Computed properties of CsGeSb (P63mc)

This crystal was modelled from CsSnSb (P63mc; itself a constructed crystal) by replacing Sn by Ge.

How was it computed?
r2SCAN: meta-GGA DFT (VASP), gave the structure
PBEsol: plane-wave DFT (VASP), relaxed for itself
MACE-MPA-0: machine-learned potential, relaxed for itself
TPSS: meta-GGA DFT (VASP), relaxed for itself

Computing times, on virtual CPUs of a shared Intel Xeon server
Method | k-points | One run
r2SCAN (VASP) | 7×7×2 | not given
PBEsol (VASP) | 7×7×2 | not given
TPSS (VASP) | 7×7×2 | not given
r2SCAN0 (VASP) | 4×4×1 | not given
HSE06 (PySCF) | 4×4×1 | 13 min on 1 CPU
MACE-MPA-0 | n/a | under 1 s on 1 CPU
One run is the wall time to compute the 6-atom cell from scratch, at fixed geometry with those k-points, plus any analysis of its bands, orbitals and charges, which differs between methods.

Spin-orbit coupling is left out of the properties listed below, though the crystal holds Sb.

Where are the atoms?
The crystal is hexagonal (P63mc). Its primitive cell in extended XYZ format, in Å:
6
Lattice="4.2492 0 0 -2.1246 3.6799 0 0 0 14.0603" pbc="T T T"
Ge 0 0 2.936
Ge 0 0 9.966
Sb 0 2.453 4.212
Sb 2.125 1.227 11.242
Cs 0 2.453 0.139
Cs 2.125 1.227 7.169

What does the calculation predict?
Property | r2SCAN | PBEsol | MACE-MPA-0 | TPSS
Band gap (eV) | 0.34 | n/a | n/a | 0.30
Formation energy (eV/atom) | −0.315 | −0.248 | −0.248 | −0.260
Volume per atom (Å³) | 36.64 | 35.30 | 35.86 | 37.13
Bulk modulus (GPa) | 27 | 28 | 33 | n/a
Harmonic-mean electron mass (m_e) | 0.247 | n/a | n/a | 0.634
Harmonic-mean hole mass (m_e) | 0.23 | n/a | n/a | 0.21
Shear modulus (GPa) | 17 | 16 | 18 | n/a
Debye temperature from elasticity (K) | 184 | 177 | 191 | n/a

In r2SCAN the gap is indirect; the valence edge is mainly Sb p and Ge p. r2SCAN0 typically makes a semiconductor's gap 0.7 eV too wide. The hybrid r2SCAN0 in the program VASP disagrees on the band gap, giving 1.11 eV.

What is known of its stability?
At 0 K, PBEsol finds no imaginary vibration at the zone centre.